Relaxed crystal structures

TiSn7O16 (Immm), relaxed in r2SCAN:
{"group": "Immm", "cell": {"a": 6.7, "b": 6.708, "c": 12.692}, "sites": [["Ti", "2a", 0, 0, 0], ["Sn", "2c", 0.5, 0.5, 0], ["Sn", "4i", 0, 0, 0.2474], ["Sn", "4j", 0.5, 0, 0.1236], ["Sn", "4j", 0.5, 0, 0.3757], ["O", "4e", 0.2988, 0, 0], ["O", "4f", 0.1955, 0.5, 0], ["O", "8l", 0, 0.1904, 0.1189], ["O", "8l", 0, 0.1944, 0.374], ["O", "8m", 0.3058, 0, 0.2499]]}
